Relaxed structures: P-4m2 InGaP2(100) [zincblende (110)] on C2/c Li3TaO4(001)

3 cells of InGaP2(100) on 2 of Li3TaO4(001), with [001] along [1-10]; the film is strained by +4.6% and −0.1% in the plane and −1.6% along its normal. The learned potential PET-MAD placed the film on the substrate, for up to three pairs of terminations. DFT then relaxed up to 6 Å on each side of the interface, with the rest of the substrate held and the rest of the film rigid, and the same atoms of each slab alone.

The interface (18 Ga, 18 In, 60 Li, 80 O, 36 P and 20 Ta atoms), relaxed in r2SCAN+rVV10:
232
Lattice="5.9714 0 0 -0.0396 11.9427 0 0 0 57.6" pbc="T T F"
O 3.631 5.465 7.176
O 3.611 11.436 7.176
O 0.967 1.978 7.252
O 0.948 7.949 7.252
Li 5.227 0.831 7.382
Li 5.207 6.803 7.382
Li 2.076 3.593 7.471
Li 5.08 4.143 7.482
Li 2.057 9.565 7.471
Li 5.06 10.114 7.482
O 0.797 5.197 7.615
O 0.778 11.169 7.615
Ta 2.146 0.547 7.672
O 3.642 2.212 7.692
Ta 2.126 6.519 7.672
O 3.622 8.183 7.692
Li 0.748 2.277 9.504
Li 0.728 8.248 9.504
O 2.333 0.769 9.555
Ta 3.948 2.307 9.588
O 5.16 3.726 9.551
Li 0.451 5.229 9.626
O 2.314 6.741 9.555
Ta 3.929 8.278 9.588
O 5.14 9.697 9.551
Li 0.431 11.2 9.626
O 5.179 0.869 9.672
O 2.318 3.642 9.72
O 5.159 6.841 9.672
O 2.298 9.614 9.72
Li 3.829 5.285 9.798
Li 3.81 11.256 9.798
Li 2.15 0.758 11.624
O 3.622 2.334 11.584
O 0.794 5.15 11.629
Li 2.13 6.729 11.624
O 3.602 8.306 11.584
O 0.774 11.122 11.629
Li 5.468 0.767 11.676
O 0.797 2.309 11.746
Ta 2.029 3.725 11.681
Li 5.449 6.738 11.676
O 0.777 8.28 11.746
Ta 2.009 9.696 11.681
Li 5.204 3.742 11.794
O 3.643 5.137 11.785
Li 5.184 9.714 11.794
O 3.623 11.109 11.785
Li 3.721 2.259 13.642
O 2.324 3.819 13.646
Li 3.701 8.23 13.642
O 2.305 9.79 13.646
O 5.162 0.693 13.689
Li 0.752 1.988 13.737
Ta 3.718 5.433 13.745
O 5.142 6.665 13.689
Li 0.732 7.959 13.737
Ta 3.698 11.404 13.745
O 2.313 0.696 13.792
O 5.136 3.837 13.835
Li 0.727 5.316 13.825
O 2.294 6.667 13.792
O 5.117 9.809 13.835
Li 0.707 11.287 13.825
O 0.669 2.297 15.748
Li 2.236 3.648 15.715
O 3.798 5.127 15.706
O 0.65 8.268 15.748
Li 2.216 9.62 15.715
O 3.778 11.098 15.706
Li 2.231 1.005 15.803
Ta 5.217 3.532 15.795
Li 2.211 6.977 15.803
Ta 5.197 9.503 15.795
Li 5.233 0.734 15.899
O 3.792 2.3 15.852
O 0.639 5.145 15.894
Li 5.213 6.706 15.899
O 3.773 8.271 15.852
O 0.619 11.117 15.894
O 2.183 0.684 17.804
O 5.298 3.829 17.761
Li 3.733 5.22 17.757
O 2.163 6.656 17.804
O 5.278 9.8 17.761
Li 3.713 11.191 17.757
Li 0.829 2.236 17.94
Li 3.472 2.25 17.852
O 2.175 3.807 17.907
Ta 0.935 5.227 17.86
Li 0.809 8.208 17.94
Li 3.452 8.221 17.852
O 2.155 9.779 17.907
Ta 0.916 11.199 17.86
O 5.327 0.669 17.95
O 5.307 6.641 17.95
Li 5.127 3.74 19.831
O 0.63 5.307 19.821
Li 5.108 9.711 19.831
O 0.61 11.278 19.821
Ta 5.021 0.749 19.911
O 3.781 2.169 19.864
Li 2.484 3.726 19.919
Ta 5.001 6.72 19.911
O 3.761 8.14 19.864
Li 2.465 9.697 19.919
Li 2.223 0.756 20.014
O 0.658 2.147 20.01
O 3.774 5.292 19.967
Li 2.204 6.727 20.014
O 0.638 8.119 20.01
O 3.754 11.263 19.967
O 5.307 0.807 21.876
O 2.162 3.651 21.926
Li 0.705 5.233 21.885
O 5.299 6.82 21.869
O 2.143 9.675 21.929
Li 0.713 11.219 21.879
Ta 0.741 2.415 21.98
O 5.29 3.655 22.01
Li 3.723 4.957 21.953
O 2.16 6.889 22.047
Li 3.703 8.318 21.999
Ta 0.727 8.439 21.973
O 5.262 9.66 22.045
Li 3.692 10.987 22.003
O 2.146 0.818 22.11
Li 3.718 2.294 22.073
Li 5.188 0.672 23.926
O 0.778 2.102 23.929
O 3.635 5.321 23.899
Li 5.179 6.666 23.895
O 0.801 8.128 23.941
Li 2.195 3.744 24.004
Li 5.183 4.035 23.967
O 0.777 5.314 23.98
Ta 2.199 6.535 24.011
Ta 2.203 0.525 24.111
O 3.671 2.122 24.132
Li 5.159 9.909 24.087
O 3.615 11.245 24.079
Li 2.231 9.655 24.205
O 0.755 11.217 24.222
O 3.709 8.101 24.275
O 2.204 3.701 25.944
O 5.078 3.794 25.881
O 2.231 6.72 25.95
O 2.291 0.929 25.997
Li 0.656 2.337 25.982
Li 0.691 5.011 25.982
Li 3.71 5.259 25.997
Ta 3.698 2.536 26.055
Li 0.696 8.042 26.203
Ta 3.709 8.244 26.247
O 2.288 9.48 26.241
Li 0.803 10.758 26.253
Li 3.714 11.323 26.334
O 5.119 9.537 26.445
O 5.042 6.697 26.554
O 5.028 1.181 26.681
P 3.609 3.577 28.678
In 4.902 5.763 28.679
P 3.341 7.687 28.832
P 3.229 11.575 28.807
In 4.959 1.454 28.887
In 4.787 9.696 29.092
Ga 2.166 3.619 30.544
P 0.747 5.605 30.497
P 0.812 1.624 30.616
Ga 1.999 7.623 30.733
P 0.713 9.624 30.706
Ga 2.087 11.587 30.798
In 5.096 5.596 32.537
In 5.099 1.69 32.575
P 3.446 3.643 32.59
P 3.443 7.577 32.631
In 5.006 9.589 32.651
P 3.475 11.615 32.699
P 0.727 1.638 34.569
Ga 2.077 3.632 34.568
P 0.714 5.619 34.569
Ga 2.064 7.613 34.568
P 0.701 9.6 34.569
Ga 2.05 11.594 34.568
In 5.066 1.651 36.529
P 3.456 3.641 36.528
In 5.053 5.632 36.529
P 3.442 7.622 36.528
In 5.04 9.613 36.529
P 3.429 11.603 36.528
P 0.727 1.638 38.489
Ga 2.077 3.632 38.488
P 0.714 5.619 38.489
Ga 2.064 7.613 38.488
P 0.701 9.6 38.489
Ga 2.05 11.594 38.488
In 5.066 1.651 40.45
P 3.456 3.641 40.448
In 5.053 5.632 40.45
P 3.442 7.622 40.448
In 5.04 9.613 40.45
P 3.429 11.603 40.448
P 0.727 1.638 42.409
Ga 2.077 3.632 42.408
P 0.714 5.619 42.409
Ga 2.064 7.613 42.408
P 0.701 9.6 42.409
Ga 2.05 11.594 42.408
In 5.066 1.651 44.37
P 3.456 3.641 44.368
In 5.053 5.632 44.37
P 3.442 7.622 44.368
In 5.04 9.613 44.37
P 3.429 11.603 44.368
Ga 2.058 3.642 46.294
Ga 2.045 7.623 46.294
Ga 2.032 11.604 46.294
P 0.698 1.65 46.357
P 0.685 5.631 46.357
P 0.672 9.612 46.357
P 3.476 3.64 48.242
P 3.462 7.621 48.242
P 3.449 11.602 48.242
In 5.073 1.652 48.401
In 5.059 5.633 48.401
In 5.046 9.614 48.401
Ga 1.71 3.639 49.782
Ga 1.697 7.62 49.782
Ga 1.683 11.601 49.782
P 0.647 1.645 50.46
P 0.634 5.626 50.46
P 0.62 9.607 50.46

The strained slab of P-4m2 InGaP2(100) [zincblende (110)] alone (18 Ga, 18 In and 36 P atoms), relaxed in r2SCAN+rVV10:
72
Lattice="5.9714 0 0 -0.0396 11.9427 0 0 0 35.84" pbc="T T F"
P 3.285 3.629 6.974
P 3.272 7.61 6.974
P 3.259 11.591 6.974
In 4.665 1.643 7.54
In 4.652 5.623 7.539
In 4.639 9.604 7.54
P 0.719 1.638 9.027
Ga 2.075 3.63 9.011
P 0.706 5.619 9.027
Ga 2.062 7.611 9.011
P 0.693 9.6 9.027
Ga 2.049 11.592 9.011
In 5.055 1.644 11.035
P 3.428 3.631 11.02
In 5.042 5.624 11.035
P 3.415 7.612 11.02
In 5.028 9.605 11.035
P 3.402 11.593 11.02
P 0.722 1.636 12.983
Ga 2.071 3.63 12.982
P 0.708 5.617 12.983
Ga 2.058 7.611 12.982
P 0.695 9.598 12.983
Ga 2.045 11.592 12.982
In 5.061 1.65 14.943
P 3.45 3.639 14.942
In 5.048 5.63 14.943
P 3.437 7.62 14.942
In 5.034 9.611 14.943
P 3.424 11.601 14.942
P 0.722 1.636 16.903
Ga 2.071 3.63 16.902
P 0.708 5.617 16.903
Ga 2.058 7.611 16.902
P 0.695 9.598 16.903
Ga 2.045 11.592 16.902
In 5.061 1.65 18.864
P 3.45 3.639 18.862
In 5.048 5.63 18.864
P 3.437 7.62 18.862
In 5.034 9.611 18.864
P 3.424 11.601 18.862
P 0.722 1.636 20.823
Ga 2.071 3.63 20.822
P 0.708 5.617 20.823
Ga 2.058 7.611 20.822
P 0.695 9.598 20.823
Ga 2.045 11.592 20.822
In 5.061 1.65 22.784
P 3.45 3.639 22.782
In 5.048 5.63 22.784
P 3.437 7.62 22.782
In 5.034 9.611 22.784
P 3.424 11.601 22.782
Ga 2.052 3.641 24.708
Ga 2.039 7.622 24.708
Ga 2.026 11.603 24.708
P 0.692 1.648 24.771
P 0.679 5.629 24.771
P 0.666 9.61 24.771
P 3.47 3.639 26.656
P 3.457 7.619 26.656
P 3.444 11.6 26.656
In 5.067 1.651 26.815
In 5.054 5.632 26.815
In 5.041 9.613 26.815
Ga 1.704 3.638 28.195
Ga 1.691 7.618 28.195
Ga 1.678 11.599 28.195
P 0.641 1.643 28.874
P 0.628 5.624 28.874
P 0.615 9.605 28.874

The interface (18 Ga, 18 In, 60 Li, 80 O, 36 P and 20 Ta atoms), relaxed in r2SCAN+rVV10:
232
Lattice="5.9714 0 0 -0.0396 11.9427 0 0 0 57.6" pbc="T T F"
O 5.022 3.635 7.217
O 5.002 9.607 7.217
O 2.512 0.967 7.261
O 2.492 6.938 7.261
Li 0.892 2.075 7.422
Li 0.873 8.047 7.422
Li 0.328 5.115 7.498
Li 3.65 5.215 7.468
Li 0.308 11.086 7.498
Li 3.63 11.186 7.468
O 5.27 0.812 7.626
O 5.251 6.783 7.626
Ta 3.943 2.138 7.691
O 2.321 3.66 7.704
Ta 3.923 8.109 7.691
O 2.301 9.632 7.704
Li 2.145 0.743 9.543
Li 2.125 6.714 9.543
Li 5.519 0.716 9.642
O 3.717 2.322 9.572
Ta 2.016 3.764 9.601
O 0.756 5.145 9.56
Li 5.5 6.687 9.642
O 3.697 8.293 9.572
Ta 1.996 9.735 9.601
O 0.736 11.117 9.56
O 0.841 2.291 9.696
O 3.627 5.139 9.733
O 0.821 8.263 9.696
O 3.607 11.11 9.733
Li 5.196 3.753 9.787
Li 5.176 9.725 9.787
O 5.167 0.674 11.639
Li 3.7 2.259 11.639
O 2.339 3.819 11.598
O 5.147 6.645 11.639
Li 3.681 8.23 11.639
O 2.319 9.79 11.598
Li 0.757 1.998 11.685
Ta 3.711 5.429 11.695
Li 0.737 7.97 11.685
Ta 3.691 11.4 11.695
O 2.316 0.697 11.754
O 5.144 3.833 11.794
Li 0.726 5.319 11.804
O 2.296 6.668 11.754
O 5.124 9.804 11.794
Li 0.706 11.29 11.804
O 0.669 2.297 13.701
Ta 5.217 3.532 13.748
Li 2.236 3.648 13.668
O 3.798 5.127 13.659
O 0.65 8.268 13.701
Ta 5.197 9.503 13.748
Li 2.216 9.62 13.668
O 3.778 11.098 13.659
Li 2.231 1.005 13.756
O 3.792 2.3 13.805
O 0.639 5.145 13.847
Li 2.211 6.977 13.756
O 3.773 8.271 13.805
O 0.619 11.117 13.847
Li 5.233 0.734 13.852
Li 5.213 6.706 13.852
O 5.298 3.829 15.714
Li 3.733 5.22 15.71
O 5.278 9.8 15.714
Li 3.713 11.191 15.71
O 2.183 0.684 15.757
Li 3.472 2.25 15.805
Ta 0.935 5.227 15.813
O 2.163 6.656 15.757
Li 3.452 8.221 15.805
Ta 0.916 11.199 15.813
O 5.327 0.669 15.903
Li 0.829 2.236 15.893
O 2.175 3.807 15.86
O 5.307 6.641 15.903
Li 0.809 8.208 15.893
O 2.155 9.779 15.86
O 3.781 2.169 17.817
Li 5.127 3.74 17.784
O 0.63 5.307 17.774
O 3.761 8.14 17.817
Li 5.108 9.711 17.784
O 0.61 11.278 17.774
Ta 5.021 0.749 17.864
Li 2.484 3.726 17.872
O 3.774 5.292 17.92
Ta 5.001 6.72 17.864
Li 2.465 9.697 17.872
O 3.754 11.263 17.92
Li 2.223 0.756 17.967
O 0.658 2.147 17.963
Li 2.204 6.727 17.967
O 0.638 8.119 17.963
O 5.318 0.831 19.83
Li 0.723 5.242 19.825
O 5.298 6.802 19.83
Li 0.703 11.213 19.825
Ta 0.74 2.445 19.929
O 2.164 3.677 19.872
Li 3.725 4.971 19.921
Ta 0.72 8.416 19.929
O 2.144 9.648 19.872
Li 3.705 10.942 19.921
O 2.158 0.849 20.018
Li 3.72 2.328 20.009
O 5.287 3.679 19.976
O 2.138 6.82 20.018
Li 3.701 8.299 20.009
O 5.267 9.651 19.976
Li 5.227 0.627 21.877
O 0.815 2.139 21.878
O 3.642 5.305 21.945
Li 5.207 6.666 21.913
O 0.799 8.121 21.899
O 3.611 11.228 21.921
Ta 2.23 0.524 21.957
O 3.605 2.154 22.033
Li 2.242 3.725 22.043
Li 5.224 4.009 21.976
Ta 2.221 6.548 22.001
Li 5.16 9.894 22.002
O 0.773 11.232 22.014
O 0.803 5.311 22.063
Li 2.225 9.677 22.091
O 3.618 8.132 22.153
O 2.319 0.825 23.898
Li 0.765 2.23 23.928
O 5.169 0.778 23.983
Ta 3.953 2.207 23.991
O 5.142 3.673 23.953
Li 3.814 5.188 24.026
O 2.304 6.811 23.995
O 5.114 9.63 24.03
Li 0.451 11.182 23.993
Li 3.767 11.178 24.038
Li 0.509 5.223 24.074
Li 0.75 8.237 24.08
O 2.372 3.674 24.156
O 5.137 6.778 24.221
Ta 3.897 8.195 24.164
O 2.332 9.67 24.216
Li 2.123 0.751 25.863
O 3.633 2.155 25.898
O 0.745 2.264 25.943
Li 5.443 0.748 25.97
O 0.723 11.18 25.965
Ta 2.043 3.633 26.079
Li 5.205 3.714 26.065
O 0.824 5.055 26.054
O 3.602 8.336 26.111
Li 2.195 6.702 26.201
Li 5.647 6.711 26.202
O 0.809 8.384 26.216
Ta 2 9.838 26.164
Li 5.129 9.875 26.156
O 3.559 11.179 26.468
O 3.624 4.751 26.648
In 3.502 0.233 28.542
P 2.197 2.418 28.623
In 3.576 4.512 28.843
P 1.889 6.342 28.768
P 1.988 10.198 28.819
In 3.41 8.212 29.155
P 5.321 0.367 30.418
Ga 0.772 2.344 30.501
P 5.388 4.345 30.583
P 5.334 8.292 30.707
Ga 0.61 10.319 30.689
Ga 0.733 6.323 30.76
In 3.734 0.386 32.486
P 2.06 2.329 32.547
In 3.705 4.288 32.54
In 3.622 8.342 32.63
P 2.046 10.348 32.597
P 2.112 6.301 32.665
P 5.319 0.355 34.533
Ga 0.697 2.349 34.532
P 5.306 4.336 34.533
Ga 0.684 6.33 34.532
P 5.293 8.317 34.533
Ga 0.671 10.311 34.532
In 3.687 0.368 36.493
P 2.076 2.358 36.492
In 3.674 4.349 36.493
P 2.063 6.339 36.492
In 3.661 8.33 36.493
P 2.05 10.32 36.492
P 5.319 0.355 38.453
Ga 0.697 2.349 38.452
P 5.306 4.336 38.453
Ga 0.684 6.33 38.452
P 5.293 8.317 38.453
Ga 0.671 10.311 38.452
In 3.687 0.368 40.414
P 2.076 2.358 40.412
In 3.674 4.349 40.414
P 2.063 6.339 40.412
In 3.661 8.33 40.414
P 2.05 10.32 40.412
P 5.319 0.355 42.373
Ga 0.697 2.349 42.372
P 5.306 4.336 42.373
Ga 0.684 6.33 42.372
P 5.293 8.317 42.373
Ga 0.671 10.311 42.372
In 3.687 0.368 44.334
P 2.076 2.358 44.332
In 3.674 4.349 44.334
P 2.063 6.339 44.332
In 3.661 8.33 44.334
P 2.05 10.32 44.332
P 5.29 0.367 46.321
Ga 0.679 2.36 46.258
P 5.277 4.348 46.321
Ga 0.665 6.341 46.258
P 5.264 8.329 46.321
Ga 0.652 10.322 46.258
P 2.096 2.357 48.206
P 2.083 6.338 48.206
P 2.07 10.319 48.206
In 3.693 0.37 48.365
In 3.68 4.351 48.365
In 3.667 8.331 48.365
Ga 0.331 2.356 49.745
Ga 0.317 6.337 49.745
Ga 0.304 10.318 49.745
P 5.239 0.362 50.424
P 5.226 4.343 50.424
P 5.212 8.324 50.424

The interface (18 Ga, 18 In, 60 Li, 80 O, 36 P and 20 Ta atoms), relaxed in r2SCAN+rVV10:
232
Lattice="5.9714 0 0 -0.0396 11.9427 0 0 0 57.6" pbc="T T F"
O 5.022 3.635 7.129
O 5.002 9.607 7.129
O 2.512 0.967 7.173
O 2.492 6.938 7.173
Li 0.892 2.075 7.334
Li 0.873 8.047 7.334
Li 0.328 5.115 7.41
Li 3.65 5.215 7.381
Li 0.308 11.086 7.41
Li 3.63 11.186 7.381
O 5.27 0.812 7.538
O 5.251 6.783 7.538
Ta 3.943 2.138 7.603
O 2.321 3.66 7.616
Ta 3.923 8.109 7.603
O 2.301 9.632 7.616
Li 2.145 0.743 9.455
O 3.717 2.322 9.485
Ta 2.016 3.764 9.513
O 0.756 5.145 9.472
Li 2.125 6.714 9.455
O 3.697 8.293 9.485
Ta 1.996 9.735 9.513
O 0.736 11.117 9.472
Li 5.519 0.716 9.554
O 0.841 2.291 9.608
O 3.627 5.139 9.645
Li 5.5 6.687 9.554
O 0.821 8.263 9.608
O 3.607 11.11 9.645
Li 5.196 3.753 9.699
Li 5.176 9.725 9.699
O 2.339 3.819 11.511
O 2.319 9.79 11.511
O 5.167 0.674 11.551
Li 0.757 1.998 11.598
Li 3.7 2.259 11.551
Ta 3.711 5.429 11.607
O 5.147 6.645 11.551
Li 0.737 7.97 11.598
Li 3.681 8.23 11.551
Ta 3.691 11.4 11.607
O 2.316 0.697 11.667
O 5.144 3.833 11.706
Li 0.726 5.319 11.716
O 2.296 6.668 11.667
O 5.124 9.804 11.706
Li 0.706 11.29 11.716
O 0.669 2.297 13.614
Li 2.236 3.648 13.58
O 3.798 5.127 13.571
O 0.65 8.268 13.614
Li 2.216 9.62 13.58
O 3.778 11.098 13.571
Li 2.231 1.005 13.669
O 3.792 2.3 13.717
Ta 5.217 3.532 13.661
Li 2.211 6.977 13.669
O 3.773 8.271 13.717
Ta 5.197 9.503 13.661
Li 5.233 0.734 13.764
O 0.639 5.145 13.759
Li 5.213 6.706 13.764
O 0.619 11.117 13.759
O 5.298 3.829 15.627
Li 3.733 5.22 15.622
O 5.278 9.8 15.627
Li 3.713 11.191 15.622
O 2.183 0.684 15.669
Li 3.472 2.25 15.718
Ta 0.935 5.227 15.726
O 2.163 6.656 15.669
Li 3.452 8.221 15.718
Ta 0.916 11.199 15.726
O 5.327 0.669 15.815
Li 0.829 2.236 15.806
O 2.175 3.807 15.773
O 5.307 6.641 15.815
Li 0.809 8.208 15.806
O 2.155 9.779 15.773
O 3.781 2.169 17.729
Li 5.127 3.74 17.696
O 0.63 5.307 17.686
O 3.761 8.14 17.729
Li 5.108 9.711 17.696
O 0.61 11.278 17.686
Ta 5.021 0.749 17.776
Li 2.484 3.726 17.784
O 3.774 5.292 17.832
Ta 5.001 6.72 17.776
Li 2.465 9.697 17.784
O 3.754 11.263 17.832
Li 2.223 0.756 17.879
O 0.658 2.147 17.875
Li 2.204 6.727 17.879
O 0.638 8.119 17.875
O 5.318 0.831 19.742
Li 0.723 5.242 19.738
O 5.298 6.802 19.742
Li 0.703 11.213 19.738
Ta 0.74 2.445 19.841
O 2.164 3.677 19.785
Li 3.725 4.971 19.833
Ta 0.72 8.416 19.841
O 2.144 9.648 19.785
Li 3.705 10.942 19.833
O 2.158 0.849 19.931
Li 3.72 2.328 19.921
O 5.287 3.679 19.888
O 2.138 6.82 19.931
Li 3.701 8.299 19.921
O 5.267 9.651 19.888
Li 5.23 0.667 21.793
O 0.816 2.133 21.804
O 3.633 5.281 21.841
Li 5.207 6.617 21.799
O 0.796 8.128 21.795
O 3.621 11.257 21.848
Ta 2.234 0.562 21.902
Li 5.176 3.937 21.907
O 0.793 5.284 21.934
Ta 2.212 6.516 21.883
Li 2.23 9.697 21.927
Li 5.225 9.947 21.896
O 3.638 2.136 22.031
Li 2.244 3.709 21.996
O 3.592 8.156 21.977
O 0.784 11.26 21.968
O 2.289 6.85 23.822
Li 3.83 11.157 23.845
O 2.323 0.815 23.885
O 5.133 3.632 23.897
Li 0.435 5.223 23.894
O 5.153 6.777 23.923
Li 0.739 8.193 23.908
Ta 3.937 8.197 23.939
O 5.144 9.65 23.918
Ta 3.926 2.189 24.035
Li 0.773 2.262 23.961
O 2.304 3.648 24.038
Li 3.795 5.193 24.004
Li 0.547 11.191 24.036
O 5.168 0.774 24.127
O 2.387 9.711 24.167
O 0.747 5.217 25.847
Li 2.149 6.696 25.82
Li 5.28 6.593 25.943
O 3.618 8.137 25.859
O 3.613 2.337 25.954
Li 5.185 3.847 26
Ta 2.078 3.914 25.956
O 3.596 5.122 26.05
O 0.758 8.261 25.972
Li 5.671 0.83 26.124
Li 2.143 0.91 26.137
O 0.848 2.429 26.119
Ta 2.057 9.602 26.08
O 0.877 11.063 26.093
Li 5.192 9.629 26.167
O 3.624 10.591 26.97
P 2.056 0.719 28.727
P 2.144 4.543 28.707
P 2.108 8.624 28.743
Ga 3.331 10.693 28.841
Ga 3.168 6.609 29.216
Ga 3.204 2.575 29.384
In 0.561 0.611 30.738
In 0.493 4.617 30.681
In 0.479 8.653 30.673
P 4.863 10.623 30.701
P 4.895 6.622 30.793
P 4.952 2.609 30.887
P 2.163 0.637 32.731
P 2.118 4.638 32.689
Ga 3.469 6.63 32.748
P 2.104 8.615 32.682
Ga 3.495 10.595 32.691
Ga 3.477 2.645 32.777
In 0.526 0.652 34.68
P 4.887 2.642 34.678
In 0.513 4.633 34.68
P 4.873 6.622 34.678
In 0.5 8.613 34.68
P 4.86 10.603 34.678
P 2.158 0.638 36.639
Ga 3.508 2.632 36.638
P 2.145 4.619 36.639
Ga 3.495 6.613 36.638
P 2.132 8.6 36.639
Ga 3.482 10.594 36.638
In 0.526 0.652 38.6
P 4.887 2.642 38.598
In 0.513 4.633 38.6
P 4.873 6.622 38.598
In 0.5 8.613 38.6
P 4.86 10.603 38.598
P 2.158 0.638 40.559
Ga 3.508 2.632 40.558
P 2.145 4.619 40.559
Ga 3.495 6.613 40.558
P 2.132 8.6 40.559
Ga 3.482 10.594 40.558
In 0.526 0.652 42.52
P 4.887 2.642 42.518
In 0.513 4.633 42.52
P 4.873 6.622 42.518
In 0.5 8.613 42.52
P 4.86 10.603 42.518
P 2.158 0.638 44.48
Ga 3.508 2.632 44.478
P 2.145 4.619 44.48
Ga 3.495 6.613 44.478
P 2.132 8.6 44.48
Ga 3.482 10.594 44.478
In 0.516 0.647 46.415
P 4.858 2.635 46.444
In 0.503 4.628 46.415
P 4.845 6.615 46.444
In 0.49 8.609 46.415
P 4.832 10.596 46.444
P 2.145 0.64 48.43
Ga 3.495 2.632 48.446
P 2.131 4.621 48.43
Ga 3.482 6.613 48.446
P 2.118 8.602 48.43
Ga 3.469 10.594 48.446
In 0.122 0.645 49.919
In 0.109 4.626 49.919
In 0.095 8.607 49.919
P 4.719 2.631 50.492
P 4.706 6.612 50.492
P 4.692 10.593 50.492

The strained slab of P-4m2 InGaP2(100) [zincblende (110)] alone (18 Ga, 18 In and 36 P atoms), relaxed in r2SCAN+rVV10:
72
Lattice="5.9714 0 0 -0.0396 11.9427 0 0 0 35.84" pbc="T T F"
P 2.075 0.651 6.961
P 2.062 4.632 6.961
P 2.049 8.613 6.961
Ga 3.122 2.644 7.658
Ga 3.109 6.624 7.659
Ga 3.096 10.606 7.658
In 0.534 0.657 9.021
In 0.521 4.638 9.021
In 0.507 8.618 9.021
P 4.907 2.644 9.182
P 4.894 6.625 9.182
P 4.881 10.606 9.182
P 2.127 0.653 11.068
Ga 3.487 2.646 11.13
P 2.114 4.634 11.068
Ga 3.474 6.626 11.13
P 2.101 8.615 11.068
Ga 3.461 10.607 11.13
In 0.52 0.656 13.059
P 4.881 2.646 13.057
In 0.507 4.637 13.059
P 4.868 6.627 13.057
In 0.494 8.617 13.059
P 4.854 10.607 13.057
P 2.152 0.642 15.019
Ga 3.502 2.636 15.018
P 2.139 4.623 15.019
Ga 3.489 6.617 15.018
P 2.126 8.604 15.019
Ga 3.476 10.598 15.018
In 0.52 0.656 16.979
P 4.881 2.646 16.977
In 0.507 4.637 16.979
P 4.868 6.627 16.977
In 0.494 8.617 16.979
P 4.854 10.607 16.977
P 2.152 0.642 18.939
Ga 3.502 2.636 18.938
P 2.139 4.623 18.939
Ga 3.489 6.617 18.938
P 2.126 8.604 18.939
Ga 3.476 10.598 18.938
In 0.52 0.656 20.899
P 4.881 2.646 20.898
In 0.507 4.637 20.899
P 4.868 6.627 20.898
In 0.494 8.617 20.899
P 4.854 10.607 20.898
P 2.152 0.642 22.859
Ga 3.502 2.636 22.858
P 2.139 4.623 22.859
Ga 3.489 6.617 22.858
P 2.126 8.604 22.859
Ga 3.476 10.598 22.858
In 0.51 0.651 24.794
P 4.852 2.639 24.824
In 0.497 4.632 24.794
P 4.839 6.62 24.824
In 0.484 8.613 24.794
P 4.826 10.601 24.824
P 2.139 0.644 26.809
Ga 3.489 2.636 26.825
P 2.125 4.625 26.809
Ga 3.476 6.617 26.825
P 2.112 8.606 26.809
Ga 3.463 10.598 26.825
In 0.116 0.649 28.299
In 0.103 4.63 28.299
In 0.089 8.611 28.299
P 4.713 2.635 28.872
P 4.7 6.616 28.872
P 4.686 10.597 28.872
